Relaxed structures: Fm-3m Pt(111) on C2/m Pt3Si(11-1)

4 cells of Pt(111) on 1 of Pt3Si(11-1), with [1-10] along [1-10]; the film is strained by +1.1% and −1.5% in the plane and +0.5% along its normal. The learned potential PET-MAD placed the film on the substrate, for up to three pairs of terminations. DFT then relaxed up to 6 Å on each side of the interface, with the rest of the substrate held and the rest of the film rigid, and the same atoms of each slab alone.

The interface (Pt42Si6), relaxed in r2SCAN+rVV10:
48
Lattice="5.4894 0 0 2.6844 4.8663 0 0 0 38.4" pbc="T T F"
Pt 2.304 0.436 6.697
Pt 7.788 4.627 6.917
Si 6.675 2.482 6.963
Pt 4.258 2.485 7.153
Si 3.747 4.311 8.765
Pt 6.086 3.842 8.929
Pt 2.306 1.595 9.099
Pt 5.016 1.266 9.603
Pt 2.727 3.638 10.845
Si 3.914 0.581 11.539
Pt 5.386 3.337 11.462
Pt 1.542 1.043 11.654
Pt 3.599 2.229 13.283
Si 6.715 2.692 13.397
Pt 7.917 4.809 13.467
Pt 5.093 4.5 14.057
Pt 5.55 2.036 15.352
Pt 2.734 1.703 15.754
Si 3.997 3.821 16.079
Pt 7.155 4.411 16.072
Pt 0.924 0.75 17.748
Pt 5.477 3.38 17.931
Pt 2.829 2.751 18.151
Si 4.017 0.636 18.332
Pt 2.669 4.653 20.215
Pt 1.326 2.213 20.334
Pt 5.414 4.697 20.3
Pt 4.131 2.229 20.389
Pt 2.726 1.387 22.621
Pt 5.475 1.387 22.609
Pt 4.066 3.84 22.627
Pt 6.823 3.826 22.593
Pt 1.338 0.56 24.889
Pt 4.088 0.555 24.871
Pt 2.682 2.99 24.884
Pt 5.431 2.992 24.889
Pt 1.294 2.168 27.138
Pt 4.039 2.168 27.138
Pt 2.637 4.601 27.138
Pt 5.381 4.601 27.138
Pt 2.674 1.352 29.396
Pt 5.418 1.352 29.396
Pt 4.016 3.786 29.396
Pt 6.761 3.786 29.396
Pt 1.309 0.543 31.692
Pt 4.053 0.543 31.692
Pt 2.651 2.976 31.692
Pt 5.396 2.976 31.692

The strained slab of Fm-3m Pt(111) alone (Pt24), relaxed in r2SCAN+rVV10:
24
Lattice="5.4894 0 0 2.6844 4.8663 0 0 0 25.6" pbc="T T F"
Pt 1.41 2.264 7.129
Pt 4.154 2.264 7.128
Pt 2.752 4.697 7.129
Pt 5.497 4.697 7.129
Pt 2.763 1.421 9.425
Pt 5.508 1.421 9.424
Pt 4.106 3.854 9.424
Pt 6.85 3.854 9.425
Pt 1.342 0.567 11.68
Pt 4.087 0.567 11.68
Pt 2.684 3.001 11.68
Pt 5.429 3 11.68
Pt 1.306 2.178 13.927
Pt 4.051 2.178 13.927
Pt 2.648 4.611 13.927
Pt 5.393 4.611 13.927
Pt 2.686 1.362 16.185
Pt 5.43 1.362 16.185
Pt 4.028 3.796 16.185
Pt 6.772 3.796 16.185
Pt 1.321 0.553 18.482
Pt 4.065 0.553 18.482
Pt 2.663 2.986 18.482
Pt 5.408 2.986 18.482

The interface (Pt42Si6), relaxed in r2SCAN+rVV10:
48
Lattice="5.4894 0 0 2.6844 4.8663 0 0 0 38.4" pbc="T T F"
Pt 0.743 0.55 6.76
Si 3.998 1.022 6.893
Pt 5.319 3.171 7.083
Pt 2.534 2.888 7.233
Pt 2.672 0.453 8.759
Si 6.566 2.346 9.08
Pt 5.412 0.145 9.314
Pt 4.169 2.687 9.575
Pt 6.249 3.845 11.018
Pt 2.315 1.568 11.269
Si 3.87 4.335 11.267
Pt 5.026 1.307 11.838
Pt 2.685 3.602 13.124
Si 3.837 0.613 13.705
Pt 5.386 3.362 13.673
Pt 1.482 1.087 13.901
Pt 3.546 2.253 15.459
Pt 7.844 4.822 15.608
Si 6.662 2.675 15.76
Pt 4.997 4.474 16.269
Pt 5.485 1.852 17.623
Pt 2.741 1.656 17.993
Pt 7.074 4.162 18.072
Si 3.976 3.839 18.321
Pt 1.286 0.697 20.096
Pt 5.405 3.159 20.158
Pt 4.059 0.751 20.305
Pt 2.65 3.133 20.35
Pt 6.721 2.284 22.546
Pt 5.323 4.725 22.514
Pt 8.078 4.742 22.538
Pt 3.993 2.3 22.559
Pt 2.59 1.46 24.819
Pt 5.336 1.464 24.816
Pt 3.933 3.9 24.794
Pt 6.676 3.901 24.814
Pt 1.201 0.644 27.066
Pt 3.946 0.644 27.066
Pt 2.543 3.077 27.066
Pt 5.288 3.077 27.066
Pt 3.923 2.261 29.323
Pt 6.668 2.261 29.323
Pt 5.265 4.694 29.323
Pt 8.01 4.694 29.323
Pt 2.558 1.452 31.62
Pt 5.303 1.452 31.62
Pt 3.9 3.885 31.62
Pt 6.645 3.885 31.62
